Relaxed crystal structures

AgBi3O6 (P2/m), relaxed in r2SCAN:
{"group": "P2/m", "cell": {"a": 3.955, "b": 5.677, "c": 6.953, "beta": 101.26}, "sites": [["Ag", "1a", 0, 0, 0], ["Bi", "1c", 0, 0, 0.5], ["Bi", "2n", 0.3827, 0.5, 0.2371], ["O", "2l", 0.5, 0.2672, 0.5], ["O", "4o", 0.0799, 0.243, 0.8051]]}

SrPd3O6 (Cmmm), relaxed in r2SCANh:
{"group": "Cmmm", "cell": {"a": 7.285, "b": 10.364, "c": 3.16}, "sites": [["Sr", "2a", 0, 0, 0], ["Pd", "2b", 0.5, 0, 0], ["Pd", "4f", 0.25, 0.25, 0.5], ["O", "4j", 0, 0.176, 0.5], ["O", "8p", 0.201, 0.3688, 0]]}
